Relaxed structures from a DFT study of one He atom in amorphous Si4O5N2

They can include metastable forms, forms that only their symmetry keeps from distorting, and reference structures, such as a clean host or a free molecule. Many lattices were held, and may come from another functional. Learned potentials proposed many of the starting structures, and made any amorphous part.

A cell of the film with one added He (1 He, 20 N, 50 O and 40 Si atoms), relaxed in r2SCAN+rVV10:
111
Lattice="11.6314 -0.2561 0.1706 -0.2457 10.8403 -0.216 0.1691 -0.2202 11.2723" pbc="T T T"
Si 8.266 3.308 0.135
O 3.535 6.311 0.114
O 6.787 9.884 0.19
N 11.212 9.067 0.449
N 8.322 8.074 0.642
O 5.253 1.017 0.847
O 1.998 8.158 0.843
O 7.913 4.725 0.88
O 10.808 0.749 0.964
O 5.396 4.92 1.013
N 2.618 1.886 1.253
O 8.943 2.403 1.305
Si 9.829 8.467 1.322
Si 2.999 7.05 1.463
Si 0.605 8.662 1.498
Si 7.585 9.443 1.571
O 0.094 3.077 1.83
Si 4.087 1.353 1.93
Si 6.729 4.997 1.927
Si 10.362 1.901 1.972
N 10.848 7.416 2.218
Si 1.544 2.591 2.435
O 4.262 7.545 2.391
N 9.072 9.702 2.351
O 2.068 6.256 2.503
O 6.673 6.454 2.626
O 6.435 9.679 2.671
O 4.525 2.609 2.842
N 1.064 9.537 2.858
O 3.763 0.104 2.957
O 6.784 3.886 3.094
O 2.029 3.869 3.322
Si 5.334 6.909 3.436
N 1.405 1.355 3.611
N 10.176 1.367 3.581
Si 1.436 5.318 3.649
Si 2.337 -0.095 3.724
O 6.61 1.36 3.654
O 11.441 5.164 3.675
Si 10.667 6.601 3.702
Si 5.837 2.76 3.75
Si 9.605 -0.237 3.99
Si 6.716 -0.16 4.154
O 4.674 5.61 4.203
O 9.122 6.358 4.18
Si 0.332 9.393 4.431
Si 11.552 1.107 4.633
O 5.901 7.868 4.599
N 10.739 10.313 4.771
N 7.957 10.556 4.777
N 11.516 7.538 4.899
O 5.23 10.313 4.893
N 1.807 10.088 5.148
O 1.712 5.851 5.187
N 5.408 3.198 5.354
Si 5.377 4.939 5.522
O 6.87 5.553 5.528
Si 8.449 5.804 5.56
O 0.125 2.325 5.739
Si 5.285 8.888 5.668
O 9.112 4.366 5.87
Si 0.768 6.958 5.94
O 3.801 8.435 5.982
O 9.094 1.873 6.385
Si 8.196 0.552 6.499
Si 2.509 9.267 6.491
O 6.729 1.192 6.7
Si 5.411 2.121 6.711
O 8.769 6.818 6.786
O 4.62 5.375 6.885
O 1.501 8.057 6.867
O 6.137 9.018 7.016
O 4.236 1.042 7.059
Si 9.067 3.327 7.091
O 11.297 6.085 7.109
Si 11.548 2 7.514
N 8.318 10.47 7.694
O 11.15 0.432 7.832
Si 10.045 6.896 7.789
O 2.936 9.957 7.926
N 10.483 3.271 7.993
O 10.309 8.5 7.99
O 1.311 2.669 8.068
N 5.337 3.084 8.085
O 7.877 3.736 8.144
Si 9.933 10.099 8.233
Si 4.506 4.572 8.297
Si 6.862 9.722 8.286
Si 4.249 0.287 8.537
O 2.956 4.629 8.713
Si 6.592 3.535 9.146
O 9.819 5.874 9.069
N 5.895 -0.072 9.203
Si 1.652 3.806 9.187
O 7.408 8.479 9.206
Si 10.489 4.376 9.312
O 0.425 4.812 9.518
N 5.609 4.95 9.577
O 10.152 10.274 9.824
N 3.962 1.216 9.97
O 9.62 3.582 10.43
O 1.383 0.358 10.488
Si 5.68 1.099 10.527
N 6.98 2.447 10.475
O 1.927 2.995 10.536
He 4.016 9.06 10.663
Si 2.502 1.515 10.842
Si 7.259 8.168 10.775
Si 11.324 10.359 10.948
Si 5.249 5.717 11.047
O 6.081 7.11 11.058

A cell of the film with one added He (1 He, 20 N, 50 O and 40 Si atoms), relaxed in r2SCAN+rVV10:
111
Lattice="11.6314 -0.2561 0.1706 -0.2457 10.8403 -0.216 0.1691 -0.2202 11.2723" pbc="T T T"
Si 8.263 3.305 0.135
O 3.532 6.316 0.111
O 6.792 9.881 0.191
N 11.217 9.071 0.445
N 8.327 8.071 0.642
O 2.02 8.19 0.838
O 5.252 1.013 0.853
O 7.909 4.724 0.873
O 10.803 0.749 0.966
O 5.392 4.921 1.014
N 2.618 1.883 1.257
O 8.94 2.403 1.308
Si 9.836 8.468 1.318
Si 3.004 7.065 1.458
Si 0.615 8.671 1.494
Si 7.59 9.438 1.571
O 0.091 3.076 1.829
Si 4.087 1.353 1.936
Si 6.727 4.996 1.924
Si 10.359 1.902 1.974
N 10.858 7.418 2.212
Si 1.543 2.595 2.433
O 4.268 7.543 2.392
N 9.078 9.7 2.351
O 2.059 6.279 2.492
O 6.676 6.451 2.626
O 6.44 9.67 2.672
O 4.529 2.607 2.849
N 1.063 9.546 2.858
O 3.763 0.106 2.966
O 6.789 3.881 3.087
O 2.035 3.884 3.298
Si 5.336 6.904 3.437
N 1.406 1.366 3.618
O 6.616 1.352 3.648
N 10.175 1.368 3.583
Si 1.437 5.329 3.635
Si 2.336 -0.088 3.729
O 11.442 5.166 3.668
Si 10.67 6.604 3.695
Si 5.847 2.754 3.75
Si 9.607 -0.237 3.99
Si 6.719 -0.167 4.153
O 4.679 5.601 4.202
O 9.126 6.357 4.175
Si 0.331 9.396 4.43
Si 11.551 1.111 4.636
O 5.899 7.863 4.601
N 10.739 10.316 4.772
N 7.959 10.552 4.778
N 11.516 7.54 4.896
O 5.233 10.31 4.892
O 1.715 5.857 5.175
N 1.805 10.091 5.15
N 5.433 3.191 5.357
Si 5.387 4.932 5.52
O 6.876 5.555 5.524
Si 8.455 5.804 5.556
O 0.119 2.323 5.747
Si 5.284 8.886 5.669
He 2.665 3.249 5.889
O 9.112 4.363 5.869
Si 0.768 6.958 5.934
O 3.798 8.436 5.981
O 9.089 1.87 6.387
Si 8.197 0.545 6.501
Si 2.506 9.267 6.492
O 6.729 1.178 6.71
Si 5.416 2.113 6.713
O 8.774 6.817 6.782
O 4.626 5.367 6.881
O 1.499 8.056 6.864
O 6.134 9.011 7.018
O 4.239 1.034 7.062
Si 9.063 3.326 7.091
O 11.299 6.081 7.104
Si 11.54 1.993 7.522
N 8.316 10.461 7.696
O 11.143 0.424 7.832
Si 10.047 6.891 7.787
O 2.929 9.955 7.929
N 10.478 3.268 7.994
O 10.311 8.494 7.993
O 1.296 2.653 8.091
N 5.334 3.077 8.087
O 7.872 3.734 8.143
Si 9.93 10.092 8.236
Si 4.503 4.566 8.294
Si 6.86 9.713 8.288
Si 4.247 0.28 8.542
O 2.95 4.622 8.7
Si 6.588 3.53 9.147
O 9.819 5.87 9.067
N 5.89 -0.087 9.213
Si 1.649 3.803 9.193
O 7.41 8.472 9.207
Si 10.487 4.372 9.313
O 0.422 4.808 9.522
N 5.603 4.946 9.576
O 10.148 10.273 9.826
N 3.962 1.212 9.973
O 9.618 3.577 10.43
O 1.377 0.371 10.486
Si 5.678 1.091 10.532
N 6.977 2.441 10.476
O 1.941 3.005 10.545
Si 2.504 1.518 10.845
Si 7.261 8.164 10.776
Si 11.323 10.363 10.946
Si 5.246 5.717 11.045
O 6.079 7.11 11.058

A cell of the film with one added He (1 He, 20 N, 50 O and 40 Si atoms), relaxed in r2SCAN+rVV10:
111
Lattice="11.6314 -0.2561 0.1706 -0.2457 10.8403 -0.216 0.1691 -0.2202 11.2723" pbc="T T T"
O 3.521 6.288 0.13
Si 8.252 3.276 0.154
O 6.778 9.85 0.212
N 11.208 9.046 0.465
N 8.318 8.043 0.661
O 5.241 0.983 0.872
O 7.895 4.696 0.889
O 2.011 8.165 0.856
O 10.788 0.723 0.983
O 5.378 4.891 1.034
N 2.606 1.852 1.277
O 8.927 2.377 1.33
Si 9.826 8.442 1.337
Si 2.994 7.038 1.476
Si 0.605 8.645 1.514
Si 7.579 9.408 1.591
O 0.08 3.047 1.849
Si 6.715 4.965 1.942
Si 4.076 1.323 1.955
Si 10.347 1.874 1.994
N 10.848 7.392 2.231
O 4.257 7.514 2.412
N 9.067 9.674 2.37
Si 1.533 2.567 2.452
O 2.047 6.254 2.51
O 6.665 6.42 2.645
O 6.43 9.637 2.693
O 4.518 2.579 2.867
N 1.053 9.519 2.878
O 3.753 0.078 2.987
O 6.779 3.849 3.105
O 2.025 3.858 3.315
Si 5.325 6.873 3.456
N 1.396 1.339 3.64
N 10.165 1.34 3.603
O 6.603 1.32 3.664
O 11.431 5.138 3.685
Si 1.427 5.302 3.653
Si 10.66 6.576 3.714
Si 2.326 -0.115 3.75
Si 5.837 2.724 3.768
Si 9.595 -0.265 4.009
Si 6.708 -0.198 4.172
O 4.668 5.57 4.221
O 9.116 6.328 4.194
Si 0.32 9.368 4.449
O 5.888 7.832 4.622
Si 11.54 1.083 4.657
N 10.728 10.288 4.791
N 7.948 10.523 4.797
N 11.504 7.512 4.915
O 5.222 10.279 4.912
O 1.704 5.831 5.192
N 1.794 10.062 5.17
N 5.422 3.16 5.375
Si 5.377 4.902 5.539
O 6.867 5.523 5.54
Si 8.445 5.773 5.574
Si 5.272 8.854 5.688
O 0.108 2.293 5.769
He 2.645 3.291 5.928
O 9.104 4.333 5.889
Si 0.757 6.93 5.953
O 3.785 8.405 5.999
O 9.076 1.841 6.407
Si 8.185 0.515 6.521
Si 2.494 9.237 6.511
O 6.715 1.145 6.729
Si 5.404 2.082 6.732
O 8.762 6.786 6.801
O 4.618 5.338 6.901
O 1.486 8.027 6.884
O 6.12 8.98 7.038
O 4.225 1.006 7.081
Si 9.052 3.296 7.111
O 11.288 6.051 7.123
Si 11.529 1.961 7.543
N 8.304 10.43 7.715
Si 10.036 6.86 7.806
O 11.13 0.392 7.851
O 2.919 9.924 7.948
N 10.467 3.236 8.015
O 10.298 8.463 8.014
O 1.284 2.62 8.116
N 5.324 3.047 8.106
O 7.861 3.706 8.163
Si 4.493 4.536 8.313
Si 6.847 9.683 8.308
Si 9.917 10.061 8.256
Si 4.235 0.251 8.561
O 2.938 4.591 8.715
O 9.809 5.839 9.086
N 5.878 -0.116 9.231
Si 6.577 3.5 9.167
Si 1.639 3.773 9.213
O 7.398 8.442 9.226
Si 10.476 4.341 9.333
O 0.412 4.778 9.54
N 5.59 4.914 9.597
O 10.134 10.243 9.846
N 3.95 1.183 9.993
O 1.363 0.346 10.503
N 6.966 2.411 10.495
O 9.609 3.546 10.452
Si 5.667 1.061 10.551
O 1.935 2.979 10.567
Si 7.25 8.134 10.796
Si 2.493 1.491 10.865
Si 11.311 10.337 10.965
Si 5.234 5.686 11.065
O 6.071 7.077 11.078

A cell of the film with one added He (1 He, 20 N, 50 O and 40 Si atoms), relaxed in r2SCAN+rVV10:
111
Lattice="11.6007 0.2662 -0.1371 0.2662 11.3805 0.1104 -0.1371 0.1104 11.2703" pbc="T T T"
O 8.34 3.078 0.312
N 5.747 4.035 0.458
O 10.582 6.41 0.518
Si 4.744 7.854 0.471
Si 4.125 3.387 0.608
O 5.857 6.69 0.601
O 3.048 4.591 0.67
Si 2.239 5.985 0.847
O 3.302 7.201 0.802
O 10.107 9.191 1.019
Si 4.363 10.636 1.111
Si 7.143 3.5 1.335
O 4.811 9.127 1.457
N 0.142 0.658 1.581
O 5.223 0.179 1.653
O 2.942 11.087 1.728
N 9.03 11.579 1.656
O 4.065 2.56 1.993
Si 11.098 5.982 1.974
Si 10.221 0.917 2.195
O 10.737 4.4 2.2
Si 9.408 10.022 2.23
N 6.677 2.217 2.331
N 1.231 5.934 2.292
O 8.025 4.454 2.363
Si 1.489 0.11 2.593
Si 5.161 1.507 2.568
Si 7.89 1.13 2.804
N 9.392 2.13 3.018
Si 9.412 3.852 2.998
O 10.17 6.835 2.978
O 10.656 10.774 3.217
N 8.706 9.096 3.451
O 1.836 1.271 3.644
O 1.464 10.129 3.593
O 2.156 3.855 3.79
Si 1.763 5.419 3.879
O 4.619 1.103 4.019
O 6.242 8.662 4.022
N 7.516 11.499 4.007
Si 9.703 7.883 4.097
Si 7.334 9.917 4.314
Si 11.731 10.123 4.332
O 9.648 4.415 4.502
O 3.042 6.23 4.486
Si 1.884 2.521 4.674
N 11.223 8.553 4.748
N 0.46 5.581 5.052
He 7.048 3.335 5.342
Si 11.066 4.466 5.282
O 8.926 7.156 5.303
N 0.375 2.724 5.431
O 11.619 11.197 5.516
Si 4.245 1.016 5.556
Si 5.871 8.448 5.606
O 4.293 8.21 5.756
N 3.115 2.293 5.883
Si 3.312 6.956 5.932
Si 0.357 7.082 5.942
N 6.75 9.852 6.015
O 3.621 11.071 6.054
O 6.592 7.228 6.441
O 1.858 7.553 6.358
O 5.553 0.969 6.523
Si 8.179 7.189 6.757
N 10.748 4.304 6.966
O 3.949 5.952 7.036
Si 0.061 2.6 7.141
Si 11.659 11.248 7.128
N 11.03 7.17 7.239
Si 6.727 11.085 7.166
O 11.061 1.406 7.455
Si 2.915 2.528 7.577
O 8.742 8.466 7.622
Si 3.104 10.943 7.592
N 8.626 5.84 7.687
O 10.749 10.059 7.712
O 1.548 10.584 7.699
O 8.223 11.563 7.681
Si 10.331 5.665 7.838
O 6.245 4.626 7.851
O 1.4 2.956 7.971
Si 4.69 5.019 8.135
Si 10.314 8.54 8.073
O 3.895 3.633 8.175
O 3.908 9.74 8.284
N 3.14 1.024 8.368
Si 7.652 4.847 8.645
N 6.322 10.646 8.857
O 8.527 3.514 9.006
Si 7.888 11.234 9.269
O 10.763 5.574 9.391
Si 4.891 10.016 9.547
O 4.668 5.675 9.638
N 10.66 8.306 9.763
O 7.746 1.224 9.989
O 8.82 10.164 10.034
Si 2.951 1.063 10.083
O 7.263 5.569 10.068
Si 8.731 2.473 10.248
O 4.957 8.566 10.27
Si 11.174 6.782 10.385
O 1.35 1.04 10.478
O 10.296 2.011 10.48
O 11.319 10.865 10.625
O 3.566 2.439 10.708
Si 10.206 9.678 10.706
N 4.082 11.039 10.705
Si 5.821 5.582 10.805
O 1.156 6.377 10.831
Si -0.103 0.725 11.097

A cell of the film with one added He (1 He, 20 N, 50 O and 40 Si atoms), relaxed in r2SCAN+rVV10:
111
Lattice="11.6007 0.2662 -0.1371 0.2662 11.3805 0.1104 -0.1371 0.1104 11.2703" pbc="T T T"
O 8.338 3.076 0.312
N 5.747 4.035 0.458
O 10.582 6.412 0.517
Si 4.744 7.854 0.471
Si 4.125 3.386 0.608
O 5.858 6.69 0.6
O 3.049 4.591 0.67
Si 2.24 5.985 0.847
O 3.302 7.201 0.802
O 10.107 9.192 1.019
Si 4.365 10.637 1.111
Si 7.142 3.5 1.335
O 4.813 9.127 1.457
N 0.143 0.657 1.58
O 5.224 0.181 1.652
O 2.943 11.087 1.728
N 9.03 11.581 1.655
O 4.066 2.56 1.994
Si 11.099 5.982 1.972
Si 10.222 0.917 2.194
O 10.738 4.401 2.196
Si 9.408 10.023 2.229
N 6.677 2.219 2.335
N 1.231 5.934 2.292
O 8.027 4.455 2.36
Si 1.49 0.109 2.592
Si 5.162 1.508 2.569
Si 7.89 1.131 2.805
N 9.393 2.131 3.018
Si 9.413 3.853 2.996
O 10.171 6.835 2.977
O 10.656 10.774 3.216
N 8.706 9.096 3.449
O 1.835 1.271 3.643
O 1.464 10.129 3.591
O 2.155 3.855 3.789
Si 1.763 5.419 3.878
O 4.618 1.101 4.018
O 6.243 8.661 4.021
N 7.516 11.498 4.006
Si 9.703 7.883 4.096
Si 7.334 9.917 4.313
Si 11.731 10.123 4.33
O 9.65 4.419 4.499
O 3.043 6.23 4.485
Si 1.884 2.521 4.673
N 11.222 8.553 4.747
N 0.461 5.581 5.051
Si 11.066 4.467 5.28
O 8.926 7.156 5.302
N 0.375 2.724 5.43
O 11.619 11.197 5.515
Si 4.245 1.016 5.556
Si 5.871 8.448 5.605
O 4.293 8.211 5.755
N 3.114 2.292 5.883
Si 3.312 6.957 5.931
Si 0.357 7.082 5.941
He 7.913 2.739 6.041
N 6.75 9.851 6.014
O 3.621 11.07 6.055
O 6.591 7.228 6.441
O 1.858 7.554 6.357
O 5.553 0.969 6.522
Si 8.179 7.188 6.756
N 10.748 4.305 6.964
O 3.95 5.953 7.034
Si 0.059 2.599 7.139
Si 11.657 11.249 7.127
N 11.03 7.17 7.237
Si 6.726 11.084 7.165
O 11.055 1.407 7.452
Si 2.914 2.527 7.577
O 8.742 8.465 7.622
Si 3.103 10.943 7.593
N 8.626 5.84 7.687
O 10.749 10.058 7.71
O 1.546 10.589 7.7
O 8.223 11.559 7.681
O 6.244 4.623 7.847
Si 10.331 5.665 7.837
O 1.397 2.952 7.971
Si 4.69 5.019 8.133
Si 10.314 8.54 8.072
O 3.891 3.635 8.174
O 3.904 9.739 8.286
N 3.142 1.024 8.368
Si 7.651 4.845 8.642
N 6.321 10.645 8.856
O 8.527 3.513 9.006
Si 7.887 11.232 9.269
O 10.763 5.575 9.39
Si 4.889 10.015 9.547
O 4.669 5.674 9.636
N 10.661 8.307 9.762
O 7.747 1.223 9.987
O 8.818 10.162 10.035
Si 2.952 1.063 10.083
O 7.263 5.568 10.065
Si 8.73 2.472 10.247
O 4.957 8.566 10.27
Si 11.175 6.782 10.384
O 1.35 1.04 10.477
O 10.296 2.011 10.479
O 11.318 10.865 10.623
O 3.566 2.438 10.709
Si 10.206 9.678 10.705
N 4.083 11.039 10.705
Si 5.821 5.581 10.804
O 1.157 6.377 10.831
Si -0.103 0.725 11.096

A cell of the film with one added He (1 He, 20 N, 50 O and 40 Si atoms), relaxed in r2SCAN+rVV10:
111
Lattice="11.6007 0.2662 -0.1371 0.2662 11.3805 0.1104 -0.1371 0.1104 11.2703" pbc="T T T"
O 8.335 3.081 0.303
N 5.745 4.044 0.45
O 10.582 6.416 0.509
Si 4.746 7.864 0.463
Si 4.123 3.396 0.601
O 5.859 6.7 0.593
O 3.047 4.601 0.661
Si 2.24 5.997 0.841
O 3.305 7.21 0.799
O 10.104 9.2 1.009
Si 4.365 10.648 1.1
Si 7.141 3.508 1.327
O 4.815 9.139 1.447
O 5.225 0.195 1.637
N 0.14 0.664 1.571
N 9.028 11.588 1.646
O 2.944 11.097 1.72
O 4.064 2.572 1.988
Si 11.098 5.989 1.965
Si 10.22 0.924 2.185
O 10.738 4.408 2.195
Si 9.406 10.03 2.22
N 6.675 2.229 2.33
N 1.23 5.943 2.285
O 8.026 4.462 2.351
Si 1.488 0.117 2.582
Si 5.16 1.517 2.56
Si 7.888 1.138 2.796
N 9.391 2.137 3.009
Si 9.41 3.859 2.99
O 10.167 6.842 2.968
O 10.653 10.781 3.208
N 8.703 9.103 3.44
O 1.831 1.278 3.634
O 1.462 10.136 3.58
O 2.152 3.862 3.78
Si 1.761 5.425 3.87
O 4.613 1.102 4.006
O 6.242 8.663 4.012
N 7.511 11.504 3.994
Si 9.7 7.889 4.088
Si 7.331 9.922 4.303
Si 11.729 10.13 4.321
O 9.642 4.42 4.496
O 3.041 6.235 4.479
Si 1.881 2.528 4.664
N 11.22 8.56 4.738
He 5.869 4.299 4.96
N 0.457 5.588 5.042
Si 11.062 4.473 5.273
O 8.922 7.164 5.294
N 0.371 2.732 5.421
Si 4.241 1.022 5.545
O 11.621 11.203 5.506
Si 5.869 8.452 5.596
O 4.291 8.216 5.746
N 3.112 2.299 5.873
Si 3.311 6.962 5.924
Si 0.354 7.089 5.932
N 6.747 9.858 6.003
O 3.617 11.078 6.046
O 1.857 7.56 6.348
O 6.59 7.233 6.432
O 5.551 0.977 6.509
Si 8.177 7.195 6.749
N 10.746 4.312 6.957
O 3.949 5.961 7.029
Si 0.057 2.607 7.131
Si 11.656 11.256 7.119
N 11.028 7.178 7.229
Si 6.724 11.092 7.153
O 11.054 1.414 7.442
Si 2.913 2.535 7.567
O 8.74 8.473 7.613
Si 3.1 10.951 7.585
N 8.626 5.848 7.68
O 10.747 10.066 7.701
O 1.544 10.598 7.695
O 8.22 11.569 7.668
O 6.243 4.63 7.845
Si 10.331 5.673 7.83
O 1.397 2.96 7.961
Si 4.689 5.026 8.127
Si 10.312 8.547 8.063
O 3.889 3.643 8.166
O 3.903 9.747 8.275
N 3.141 1.032 8.359
Si 7.652 4.854 8.636
N 6.319 10.653 8.845
O 8.526 3.52 8.997
Si 7.885 11.24 9.257
O 10.767 5.583 9.382
Si 4.888 10.023 9.537
O 4.668 5.681 9.63
N 10.658 8.315 9.753
O 7.744 1.23 9.976
O 8.817 10.171 10.023
Si 2.95 1.072 10.074
O 7.263 5.577 10.059
Si 8.728 2.479 10.238
O 4.953 8.574 10.26
Si 11.175 6.791 10.377
O 1.348 1.048 10.468
O 10.294 2.018 10.47
O 11.316 10.873 10.614
O 3.564 2.447 10.702
Si 10.204 9.686 10.696
N 4.08 11.047 10.694
Si 5.821 5.591 10.797
O 1.158 6.391 10.825
Si -0.105 0.732 11.086

A cell of the film with one added He (1 He, 20 N, 50 O and 40 Si atoms), relaxed in r2SCAN+rVV10:
111
Lattice="11.6007 0.2662 -0.1371 0.2662 11.3805 0.1104 -0.1371 0.1104 11.2703" pbc="T T T"
He 0.696 3.479 0.068
O 8.345 3.072 0.314
N 5.752 4.03 0.453
O 10.584 6.403 0.518
Si 4.745 7.859 0.472
Si 4.127 3.392 0.609
O 5.85 6.687 0.601
O 3.071 4.613 0.677
Si 2.244 5.997 0.85
O 3.296 7.221 0.804
O 10.098 9.185 1.02
Si 4.368 10.64 1.111
Si 7.146 3.498 1.334
O 4.824 9.133 1.457
O 5.226 0.189 1.649
N 0.142 0.652 1.578
O 2.946 11.087 1.73
N 9.028 11.578 1.656
O 4.067 2.566 1.995
Si 11.1 5.981 1.976
Si 10.221 0.914 2.193
O 10.74 4.401 2.211
Si 9.405 10.02 2.23
N 6.679 2.221 2.337
N 1.232 5.935 2.293
O 8.03 4.455 2.359
Si 1.49 0.107 2.591
Si 5.162 1.512 2.569
Si 7.89 1.13 2.805
N 9.394 2.128 3.017
Si 9.412 3.85 3.001
O 10.169 6.836 2.976
O 10.655 10.771 3.216
N 8.704 9.095 3.453
O 1.832 1.27 3.642
O 1.464 10.128 3.591
O 2.154 3.853 3.789
Si 1.762 5.417 3.879
O 4.615 1.101 4.016
O 6.241 8.659 4.022
N 7.514 11.497 4.005
Si 9.701 7.881 4.098
Si 7.332 9.915 4.314
Si 11.73 10.121 4.33
O 9.641 4.41 4.508
O 3.042 6.227 4.486
Si 1.882 2.519 4.673
N 11.222 8.551 4.747
N 0.458 5.579 5.05
Si 11.063 4.464 5.282
O 8.926 7.154 5.304
N 0.373 2.723 5.431
O 11.617 11.195 5.515
Si 4.245 1.016 5.555
Si 5.87 8.446 5.607
O 4.292 8.209 5.757
N 3.113 2.291 5.882
Si 3.312 6.954 5.932
Si 0.356 7.08 5.942
N 6.749 9.851 6.014
O 3.624 11.07 6.056
O 6.592 7.227 6.443
O 1.858 7.55 6.357
O 5.556 0.972 6.518
Si 8.179 7.187 6.758
N 10.748 4.303 6.967
O 3.951 5.949 7.033
Si 0.06 2.598 7.141
Si 11.658 11.247 7.127
N 11.03 7.169 7.238
Si 6.726 11.086 7.163
O 11.059 1.405 7.453
Si 2.915 2.527 7.576
O 8.742 8.466 7.621
Si 3.103 10.943 7.593
N 8.628 5.84 7.689
O 10.751 10.056 7.713
O 1.548 10.587 7.697
O 8.223 11.561 7.68
O 6.247 4.622 7.847
Si 10.332 5.663 7.839
O 1.399 2.953 7.972
Si 4.692 5.017 8.132
Si 10.314 8.538 8.073
O 3.895 3.632 8.174
O 3.903 9.739 8.288
N 3.141 1.024 8.369
Si 7.653 4.844 8.644
N 6.32 10.646 8.853
O 8.527 3.511 9.007
Si 7.884 11.233 9.267
O 10.768 5.572 9.39
Si 4.89 10.017 9.547
O 4.67 5.673 9.634
N 10.654 8.301 9.763
O 7.735 1.223 9.988
O 8.817 10.164 10.034
Si 2.948 1.063 10.084
O 7.263 5.569 10.066
Si 8.727 2.466 10.246
O 4.961 8.568 10.27
Si 11.176 6.78 10.385
O 1.346 1.024 10.472
O 10.289 1.99 10.473
O 11.32 10.85 10.627
O 3.55 2.444 10.714
Si 10.2 9.671 10.707
N 4.085 11.042 10.705
Si 5.821 5.58 10.803
O 1.159 6.381 10.833
Si -0.106 0.712 11.093

A cell of the film with one added He (1 He, 20 N, 50 O and 40 Si atoms), relaxed in r2SCAN+rVV10:
111
Lattice="11.6007 0.2662 -0.1371 0.2662 11.3805 0.1104 -0.1371 0.1104 11.2703" pbc="T T T"
O 8.328 3.102 0.314
N 5.737 4.056 0.456
O 10.567 6.452 0.516
Si 4.713 7.878 0.464
Si 4.117 3.406 0.61
O 5.817 6.707 0.601
O 3.042 4.611 0.68
He 7.448 8.83 0.663
Si 2.222 6.001 0.843
O 3.269 7.228 0.788
O 10.141 9.245 1.019
Si 4.356 10.666 1.095
Si 7.13 3.525 1.336
N 8.767 0.233 1.548
O 4.772 9.151 1.452
O 5.23 0.199 1.63
N 0.133 0.691 1.569
O 2.942 11.146 1.708
O 4.059 2.572 1.991
Si 11.084 6.014 1.969
Si 10.22 0.958 2.197
O 10.719 4.434 2.194
Si 9.425 10.061 2.232
N 6.667 2.243 2.336
N 1.216 5.958 2.288
O 8.01 4.485 2.36
Si 1.482 0.138 2.573
Si 5.156 1.516 2.563
Si 7.885 1.16 2.805
N 9.384 2.166 3.021
Si 9.397 3.887 2.998
O 10.161 6.867 2.977
O 10.657 10.823 3.238
N 8.713 9.134 3.445
O 1.466 10.141 3.548
O 1.811 1.29 3.639
O 2.138 3.877 3.778
Si 1.749 5.442 3.873
O 4.593 1.085 4.001
O 6.248 8.684 4.007
N 7.502 11.527 4.001
Si 9.703 7.919 4.096
Si 7.334 9.943 4.305
Si 11.752 10.149 4.322
O 9.633 4.452 4.501
O 3.032 6.249 4.48
Si 1.867 2.544 4.663
N 11.225 8.584 4.742
N 0.451 5.608 5.049
Si 11.053 4.495 5.279
O 8.922 7.198 5.302
N 0.359 2.752 5.422
Si 4.216 1.02 5.541
O 11.706 11.209 5.521
Si 5.869 8.469 5.589
O 4.289 8.233 5.731
N 3.103 2.312 5.865
Si 3.306 6.982 5.921
Si 0.352 7.109 5.939
N 6.749 9.87 6.005
O 3.572 11.089 6.049
O 6.584 7.249 6.429
O 1.854 7.582 6.351
O 5.523 0.969 6.51
Si 8.17 7.218 6.753
N 10.739 4.329 6.964
O 3.943 5.984 7.03
Si 0.051 2.623 7.132
Si 11.673 11.264 7.134
N 11.021 7.196 7.233
Si 6.717 11.102 7.158
O 11.058 1.425 7.441
Si 2.908 2.55 7.56
O 8.73 8.489 7.63
Si 3.092 10.962 7.6
N 8.614 5.867 7.679
O 10.733 10.082 7.682
O 8.21 11.594 7.667
O 6.235 4.654 7.843
Si 10.318 5.691 7.833
O 1.541 10.597 7.77
O 1.393 2.978 7.956
Si 4.679 5.044 8.126
Si 10.306 8.567 8.068
O 3.886 3.658 8.153
O 3.923 9.764 8.266
N 3.137 1.051 8.358
Si 7.638 4.88 8.641
N 6.327 10.663 8.855
O 8.515 3.551 9.008
Si 7.89 11.264 9.258
O 10.737 5.606 9.389
Si 4.891 10.039 9.54
O 4.649 5.69 9.632
N 10.665 8.341 9.757
O 7.74 1.256 9.977
O 8.837 10.206 10.023
Si 2.947 1.095 10.073
O 7.243 5.604 10.062
Si 8.72 2.506 10.245
O 4.944 8.591 10.268
Si 11.162 6.81 10.38
O 1.346 1.087 10.47
O 10.288 2.047 10.471
O 11.331 10.905 10.601
O 3.566 2.468 10.701
Si 10.221 9.719 10.699
N 4.074 11.065 10.689
Si 5.8 5.604 10.802
O 1.141 6.377 10.823
Si -0.106 0.766 11.084
